Relaxed structures: Im-3m W(110) on Fd-3m MgAl2O4(100)

9 cells of W(110) on 2 of MgAl2O4(100), with [1-12] along [001]; the film is strained by +4.2% and −1.8% in the plane and −0.8% along its normal. The learned potential PET-MAD placed the film on the substrate, for up to three pairs of terminations. DFT then relaxed up to 6 Å on each side of the interface, with the rest of the substrate held and the rest of the film rigid, and the same atoms of each slab alone.

The interface (Al36Mg18O72W54), relaxed in r2SCAN+rVV10:
180
Lattice="5.7005 5.7005 0 -5.7005 5.7005 0 0 0 44.8" pbc="T T F"
O 1.285 3.203 6.772
O 1.285 8.904 6.772
O -1.613 4.568 7.32
O 4.088 4.568 7.32
Al -0.041 3.941 7.405
Al -0.041 9.642 7.405
Mg -2.949 3.095 7.942
Mg 2.751 3.095 7.942
O -0.086 1.124 9.016
O -0.086 6.825 9.016
O 0.094 4.374 9.146
Al -1.517 5.614 9.055
Al 4.183 5.614 9.055
O -2.915 6.973 9.122
O 2.785 6.973 9.122
O 0.094 10.075 9.146
O -2.986 4.439 9.391
O 2.715 4.439 9.391
Al -4.354 5.754 9.38
Al 1.347 5.754 9.38
Mg 0.008 2.702 10.186
Mg 0.008 8.403 10.186
O -1.615 5.713 11.065
O 4.086 5.713 11.065
Al -2.866 4.282 11.229
Al 2.835 4.283 11.229
O -4.141 5.779 11.184
O 1.56 5.779 11.184
Al -2.831 7.149 11.208
Al 2.87 7.149 11.208
O -1.575 2.849 11.309
O 1.573 2.844 11.331
O -1.575 8.55 11.309
O 1.573 8.545 11.331
Mg -0.061 5.698 12.231
Mg 5.639 5.698 12.231
O -2.85 4.122 13.122
O 2.85 4.122 13.122
O -2.85 7.279 13.122
O 2.85 7.279 13.122
Al -1.425 2.85 13.231
Al 1.425 2.85 13.231
Al -1.425 8.551 13.231
Al 1.425 8.551 13.231
O 0 1.578 13.339
O 0 4.122 13.339
O 0 7.279 13.339
O 0 9.823 13.339
Mg -2.85 5.7 14.238
Mg 2.85 5.7 14.238
O -1.272 2.85 15.138
O 1.272 2.85 15.138
O -1.272 8.551 15.138
O 1.272 8.551 15.138
Al 0 1.425 15.246
Al 0 4.275 15.246
Al 0 7.126 15.246
Al 0 9.976 15.246
O -4.429 5.7 15.354
O -1.272 5.701 15.354
O 1.272 5.7 15.354
O 4.429 5.7 15.354
Mg -2.85 2.85 16.254
Mg 2.85 2.85 16.254
O 0 1.272 17.153
O 0 4.429 17.153
O 0 6.972 17.153
O 0 10.129 17.153
Al -4.275 5.7 17.261
Al -1.425 5.7 17.261
Al 1.425 5.7 17.261
Al 4.275 5.7 17.261
O -2.85 4.429 17.37
O 2.85 4.429 17.37
O -2.85 6.972 17.37
O 2.85 6.972 17.37
Mg 0 2.85 18.269
Mg 0 8.551 18.269
O -4.122 5.7 19.169
O -1.578 5.7 19.169
O 1.578 5.701 19.169
O 4.122 5.7 19.169
Al -2.85 4.275 19.277
Al 2.85 4.275 19.277
Al -2.85 7.126 19.277
Al 2.85 7.126 19.277
O -1.578 2.85 19.385
O 1.578 2.85 19.385
O -1.578 8.551 19.385
O 1.578 8.551 19.385
Mg 0.001 5.672 20.298
Mg 0.002 11.343 20.295
O -2.847 4.135 21.188
O 2.853 4.109 21.201
O -2.842 7.285 21.198
O 2.848 7.279 21.163
O 0.046 1.582 21.317
Al -1.414 2.869 21.258
Al 1.427 2.868 21.306
Al -1.423 8.537 21.307
Al 1.453 8.553 21.322
O 0.034 4.106 21.433
O 0.041 7.268 21.4
O 0.021 9.763 21.435
Mg -2.762 5.713 22.321
Mg 2.859 5.708 22.27
Al -0.076 1.357 23.125
O -1.329 2.761 23.1
O 4.518 5.646 23.208
Al 0.012 7.069 23.24
O 1.188 2.803 23.32
O -1.135 5.696 23.334
O -1.299 8.472 23.285
O 1.292 8.514 23.299
O -4.386 5.758 23.443
Al -0.084 9.914 23.379
Al -0.141 4.197 23.498
O 1.356 5.714 23.613
Mg -2.655 2.907 24.528
Mg -2.924 8.448 24.532
Al 2.31 5.652 25.144
Al -4.129 5.518 25.181
O -0.858 3.903 25.311
O 3.618 6.86 25.334
O 0.083 10.127 25.261
O -2.628 6.734 25.623
W -2.112 4.845 26.931
W 4.833 5.471 26.938
W -0.128 3.098 27.033
W 1.085 9.309 27.044
W -1.465 7.954 27.135
W 2.331 4.197 27.196
W 0.479 6.157 27.202
W 2.915 7.393 27.212
W -4.034 6.917 27.253
W -0.54 1.401 29.263
W -2.415 3.321 29.264
W 0.085 4.557 29.293
W -4.345 5.19 29.251
W 2.652 5.834 29.314
W -1.798 6.465 29.275
W 0.74 7.751 29.301
W -1.142 9.644 29.269
W 1.994 2.663 29.357
W -0.223 2.981 31.503
W 2.315 4.26 31.521
W -2.12 4.886 31.5
W 4.851 5.522 31.49
W 0.411 6.158 31.51
W -4.017 6.782 31.514
W 2.948 7.428 31.504
W -1.478 8.062 31.506
W 1.051 9.324 31.5
W -0.536 1.404 33.714
W 1.998 2.671 33.714
W -2.436 3.304 33.714
W 0.097 4.571 33.714
W -4.336 5.205 33.714
W 2.631 5.838 33.714
W -1.803 6.471 33.714
W 0.731 7.738 33.714
W -1.169 9.638 33.714
W -0.22 2.986 35.926
W 2.314 4.252 35.926
W -2.12 4.886 35.926
W 4.847 5.519 35.926
W 0.414 6.153 35.926
W -4.02 6.786 35.926
W 2.947 7.419 35.926
W -1.487 8.053 35.926
W 1.047 9.319 35.926
W -0.535 1.402 38.053
W 1.999 2.668 38.053
W -2.435 3.302 38.053
W 0.098 4.569 38.053
W -4.335 5.202 38.053
W 2.632 5.835 38.053
W -1.802 6.469 38.053
W 0.732 7.735 38.053
W -1.168 9.636 38.053

The strained slab of Im-3m W(110) alone (W54), relaxed in r2SCAN+rVV10:
54
Lattice="5.7005 5.7005 0 -5.7005 5.7005 0 0 0 24" pbc="T T F"
W -0.185 3.011 6.549
W 2.349 4.278 6.549
W -2.085 4.912 6.549
W 4.882 5.545 6.549
W 0.449 6.178 6.549
W -3.985 6.812 6.549
W 2.982 7.445 6.549
W -1.452 8.079 6.549
W 1.082 9.345 6.549
W -0.502 1.429 8.678
W 2.031 2.695 8.678
W -2.402 3.329 8.678
W 0.131 4.595 8.678
W -4.302 5.229 8.678
W 2.665 5.862 8.678
W -1.769 6.496 8.678
W 0.765 7.762 8.678
W -1.135 9.662 8.678
W -0.185 3.012 10.905
W 2.348 4.279 10.905
W -2.085 4.912 10.905
W 4.882 5.546 10.905
W 0.448 6.179 10.905
W -3.985 6.812 10.905
W 2.982 7.446 10.905
W -1.452 8.079 10.905
W 1.082 9.346 10.905
W -0.501 1.429 13.109
W 2.032 2.695 13.109
W -2.401 3.329 13.109
W 0.132 4.596 13.109
W -4.301 5.229 13.109
W 2.666 5.862 13.109
W -1.768 6.496 13.109
W 0.766 7.762 13.109
W -1.135 9.663 13.109
W -0.185 3.01 15.321
W 2.349 4.277 15.321
W -2.085 4.91 15.321
W 4.882 5.543 15.321
W 0.448 6.177 15.321
W -3.985 6.81 15.321
W 2.982 7.444 15.321
W -1.452 8.077 15.321
W 1.082 9.344 15.321
W -0.5 1.426 17.447
W 2.033 2.693 17.447
W -2.4 3.326 17.447
W 0.133 4.593 17.447
W -4.301 5.226 17.447
W 2.667 5.86 17.447
W -1.767 6.493 17.447
W 0.767 7.76 17.447
W -1.134 9.66 17.447
